Relaxed point defects in Ni31Si12 (P321)

Each is one defect in a periodic cell, named by the atoms that it adds and removes. Nearby atoms may have rearranged, and its site needn't be the most stable one. Unless it was free, the lattice is the bulk crystal's, which may come from another functional.

One interstitial O atom (Ni62OSi24), relaxed in r2SCAN with the lattice free:
87
Lattice="6.5963 -0.0066 -0.0021 -9.8888 -5.7196 -0.0018 -19.7698 -11.4607 -24.5031" pbc="T T T"
Si -24.207 -15.183 -24.501
Si -17.473 -11.492 -24.497
Ni -23.073 -13.376 -23.688
Ni -21.743 -15.48 -23.398
Ni -18.949 -13.469 -23.383
Ni -15.329 -11.181 -23.404
Ni -24.068 -15.142 -22.164
Ni -21.055 -13.36 -22.174
Ni -17.497 -11.627 -22.149
Si -19.767 -11.474 -22.021
Si -19.774 -15.278 -21.836
Si -23.09 -13.385 -21.218
Ni -21.867 -15.481 -20.886
Ni -18.897 -13.376 -20.856
Ni -15.251 -11.282 -20.913
Ni -21.437 -13.406 -19.65
Ni -23.913 -14.834 -19.562
Ni -17.258 -11.948 -19.571
Ni -19.733 -11.47 -19.619
Ni -9.915 -9.529 -19.416
Si -15.24 -11.219 -18.648
Si -18.693 -13.258 -18.408
Si -12.141 -9.699 -18.439
Ni -23.144 -13.42 -17.413
O -14.884 -12.391 -17.422
Ni -10.63 -8.34 -17.298
Ni -13.14 -11.414 -17.153
Ni -17.282 -10.939 -17.238
Ni -14.868 -9.505 -17.204
Ni -18.582 -13.149 -15.9
Ni -12.325 -9.537 -15.882
Ni -15.283 -11.554 -15.759
Si -9.901 -9.541 -15.528
Si -6.612 -7.644 -14.903
Si -13.187 -11.438 -14.686
Ni -17.536 -11.275 -14.597
Ni -14.474 -9.537 -14.571
Ni -10.882 -7.779 -14.574
Ni -15.398 -11.782 -13.352
Ni -12.371 -9.408 -13.366
Ni -8.557 -7.451 -13.371
Ni -9.896 -9.548 -13.037
Si -17.491 -11.432 -12.223
Si -14.359 -9.432 -12.221
Si -11.043 -7.742 -12.222
Ni -3.319 -5.724 -12.066
Ni -6.599 -7.625 -11.414
Ni -11.745 -9.659 -11.024
Ni -9.08 -7.872 -11.023
Ni -5.585 -5.344 -11.021
Ni -14.136 -9.395 -9.842
Ni -11.194 -7.554 -9.842
Ni -7.674 -5.924 -9.839
Si -3.311 -5.72 -9.657
Si -9.899 -9.536 -9.456
Si -6.604 -7.626 -8.88
Ni -9.036 -7.639 -8.529
Ni -5.402 -5.515 -8.532
Ni -2.085 -4.007 -8.531
Ni -14.036 -9.082 -7.28
Ni -11.523 -7.622 -7.274
Ni -7.448 -6.176 -7.277
Ni -3.307 -5.723 -7.321
Ni -0.014 -3.82 -7.006
Si -8.858 -7.552 -6.129
Si -5.413 -5.716 -6.129
Si -2.255 -3.903 -6.126
Ni -6.604 -7.634 -5.241
Ni -3.31 -5.732 -4.978
Ni -7.448 -5.27 -4.951
Ni -4.932 -3.819 -4.95
Ni -0.848 -2.368 -4.949
Ni -8.669 -7.434 -3.721
Ni -5.404 -5.941 -3.722
Ni -2.451 -3.809 -3.722
Si -0.013 -3.825 -3.352
Si 3.287 -1.92 -2.805
Si -3.311 -5.732 -2.667
Ni -7.697 -5.502 -2.379
Ni -4.609 -3.926 -2.381
Ni -0.92 -2.037 -2.384
Ni -5.62 -6.132 -1.232
Ni -2.491 -3.52 -1.23
Ni 1.498 -1.825 -1.224
Ni -6.603 -3.822 -0.806
Ni -9.894 -5.726 -0.318
Si -1.169 -1.997 -0.002
